Relaxed structures: Y4PtGa3

Hydrostatic pressure was applied to Y4PtGa3. The atoms and the lattice relaxed at each pressure.

Y4PtGa3 (Imm2), relaxed in PBEsol:
{"group": "Imm2", "cell": {"a": 3.923, "b": 4.3, "c": 21.539}, "sites": [["Ga", "2a", 0, 0, 0.1423], ["Ga", "2b", 0, 0.5, 0.39], ["Ga", "2b", 0, 0.5, 0.7183], ["Pt", "2a", 0, 0, 0.4681], ["Y", "2a", 0, 0, 0.6055], ["Y", "2a", 0, 0, 0.9997], ["Y", "2b", 0, 0.5, 0.2498], ["Y", "2b", 0, 0.5, 0.8629]]}

Y4PtGa3 (Imm2), relaxed in HSE06:
{"group": "Imm2", "cell": {"a": 3.924, "b": 4.387, "c": 21.911}, "sites": [["Ga", "2a", 0, 0, 0.1427], ["Ga", "2b", 0, 0.5, 0.3897], ["Ga", "2b", 0, 0.5, 0.7176], ["Pt", "2a", 0, 0, 0.4682], ["Y", "2a", 0, 0, 0.6064], ["Y", "2a", 0, 0, 0.9998], ["Y", "2b", 0, 0.5, 0.2487], ["Y", "2b", 0, 0.5, 0.8633]]}

Y4PtGa3 (Imm2), at 0.5 GPa, relaxed in r2SCAN:
{"group": "Imm2", "cell": {"a": 3.957, "b": 4.33, "c": 21.757}, "sites": [["Ga", "2a", 0, 0, 0.1429], ["Ga", "2b", 0, 0.5, 0.3892], ["Ga", "2b", 0, 0.5, 0.7173], ["Pt", "2a", 0, 0, 0.469], ["Y", "2a", 0, 0, 0.6063], ["Y", "2a", 0, 0, 0.9992], ["Y", "2b", 0, 0.5, 0.2492], ["Y", "2b", 0, 0.5, 0.8633]]}

Y4PtGa3 (Imm2), at 0.5 GPa, relaxed in PBEsol:
{"group": "Imm2", "cell": {"a": 3.915, "b": 4.291, "c": 21.497}, "sites": [["Ga", "2a", 0, 0, 0.1423], ["Ga", "2b", 0, 0.5, 0.3899], ["Ga", "2b", 0, 0.5, 0.7183], ["Pt", "2a", 0, 0, 0.4681], ["Y", "2a", 0, 0, 0.6055], ["Y", "2a", 0, 0, 0.9998], ["Y", "2b", 0, 0.5, 0.2499], ["Y", "2b", 0, 0.5, 0.8627]]}

Y4PtGa3 (Imm2), at 0.5 GPa, relaxed in HSE06:
{"group": "Imm2", "cell": {"a": 3.915, "b": 4.376, "c": 21.87}, "sites": [["Ga", "2a", 0, 0, 0.1427], ["Ga", "2b", 0, 0.5, 0.3896], ["Ga", "2b", 0, 0.5, 0.7177], ["Pt", "2a", 0, 0, 0.4683], ["Y", "2a", 0, 0, 0.6064], ["Y", "2a", 0, 0, 0.9999], ["Y", "2b", 0, 0.5, 0.2487], ["Y", "2b", 0, 0.5, 0.8632]]}

Y4PtGa3 (Imm2), at 1 GPa, relaxed in r2SCAN:
{"group": "Imm2", "cell": {"a": 3.949, "b": 4.321, "c": 21.714}, "sites": [["Ga", "2a", 0, 0, 0.1429], ["Ga", "2b", 0, 0.5, 0.3892], ["Ga", "2b", 0, 0.5, 0.7174], ["Pt", "2a", 0, 0, 0.4691], ["Y", "2a", 0, 0, 0.6064], ["Y", "2a", 0, 0, 0.9993], ["Y", "2b", 0, 0.5, 0.2493], ["Y", "2b", 0, 0.5, 0.8631]]}

Y4PtGa3 (Imm2), at 1 GPa, relaxed in PBEsol:
{"group": "Imm2", "cell": {"a": 3.907, "b": 4.283, "c": 21.456}, "sites": [["Ga", "2a", 0, 0, 0.1422], ["Ga", "2b", 0, 0.5, 0.3899], ["Ga", "2b", 0, 0.5, 0.7183], ["Pt", "2a", 0, 0, 0.4682], ["Y", "2a", 0, 0, 0.6056], ["Y", "2a", 0, 0, 0.9998], ["Y", "2b", 0, 0.5, 0.25], ["Y", "2b", 0, 0.5, 0.8625]]}

Y4PtGa3 (Imm2), at 1 GPa, relaxed in HSE06:
{"group": "Imm2", "cell": {"a": 3.907, "b": 4.367, "c": 21.828}, "sites": [["Ga", "2a", 0, 0, 0.1427], ["Ga", "2b", 0, 0.5, 0.3896], ["Ga", "2b", 0, 0.5, 0.7177], ["Pt", "2a", 0, 0, 0.4684], ["Y", "2a", 0, 0, 0.6064], ["Y", "2a", 0, 0, 0.9999], ["Y", "2b", 0, 0.5, 0.2488], ["Y", "2b", 0, 0.5, 0.863]]}

Y4PtGa3 (Imm2), at 1.5 GPa, relaxed in r2SCAN:
{"group": "Imm2", "cell": {"a": 3.941, "b": 4.313, "c": 21.672}, "sites": [["Ga", "2a", 0, 0, 0.1429], ["Ga", "2b", 0, 0.5, 0.3891], ["Ga", "2b", 0, 0.5, 0.7174], ["Pt", "2a", 0, 0, 0.4691], ["Y", "2a", 0, 0, 0.6064], ["Y", "2a", 0, 0, 0.9994], ["Y", "2b", 0, 0.5, 0.2494], ["Y", "2b", 0, 0.5, 0.8629]]}

Y4PtGa3 (Imm2), at 1.5 GPa, relaxed in PBEsol:
{"group": "Imm2", "cell": {"a": 3.899, "b": 4.274, "c": 21.417}, "sites": [["Ga", "2a", 0, 0, 0.1422], ["Ga", "2b", 0, 0.5, 0.3898], ["Ga", "2b", 0, 0.5, 0.7183], ["Pt", "2a", 0, 0, 0.4682], ["Y", "2a", 0, 0, 0.6056], ["Y", "2a", 0, 0, 0.9999], ["Y", "2b", 0, 0.5, 0.2501], ["Y", "2b", 0, 0.5, 0.8623]]}

Y4PtGa3 (Imm2), at 1.5 GPa, relaxed in HSE06:
{"group": "Imm2", "cell": {"a": 3.899, "b": 4.357, "c": 21.787}, "sites": [["Ga", "2a", 0, 0, 0.1427], ["Ga", "2b", 0, 0.5, 0.3895], ["Ga", "2b", 0, 0.5, 0.7177], ["Pt", "2a", 0, 0, 0.4684], ["Y", "2a", 0, 0, 0.6065], ["Y", "2a", 0, 0, 0], ["Y", "2b", 0, 0.5, 0.2489], ["Y", "2b", 0, 0.5, 0.8628]]}

Y4PtGa3 (Imm2), at 2 GPa, relaxed in r2SCAN:
{"group": "Imm2", "cell": {"a": 3.933, "b": 4.304, "c": 21.632}, "sites": [["Ga", "2a", 0, 0, 0.1428], ["Ga", "2b", 0, 0.5, 0.3891], ["Ga", "2b", 0, 0.5, 0.7174], ["Pt", "2a", 0, 0, 0.4691], ["Y", "2a", 0, 0, 0.6064], ["Y", "2a", 0, 0, 0.9994], ["Y", "2b", 0, 0.5, 0.2494], ["Y", "2b", 0, 0.5, 0.8627]]}

Y4PtGa3 (Imm2), at 2 GPa, relaxed in PBEsol:
{"group": "Imm2", "cell": {"a": 3.891, "b": 4.266, "c": 21.379}, "sites": [["Ga", "2a", 0, 0, 0.1422], ["Ga", "2b", 0, 0.5, 0.3898], ["Ga", "2b", 0, 0.5, 0.7184], ["Pt", "2a", 0, 0, 0.4683], ["Y", "2a", 0, 0, 0.6056], ["Y", "2a", 0, 0, 0], ["Y", "2b", 0, 0.5, 0.2501], ["Y", "2b", 0, 0.5, 0.8622]]}

Y4PtGa3 (Imm2), at 2 GPa, relaxed in HSE06:
{"group": "Imm2", "cell": {"a": 3.891, "b": 4.348, "c": 21.748}, "sites": [["Ga", "2a", 0, 0, 0.1427], ["Ga", "2b", 0, 0.5, 0.3895], ["Ga", "2b", 0, 0.5, 0.7177], ["Pt", "2a", 0, 0, 0.4685], ["Y", "2a", 0, 0, 0], ["Y", "2a", 0, 0, 0.6065], ["Y", "2b", 0, 0.5, 0.249], ["Y", "2b", 0, 0.5, 0.8626]]}
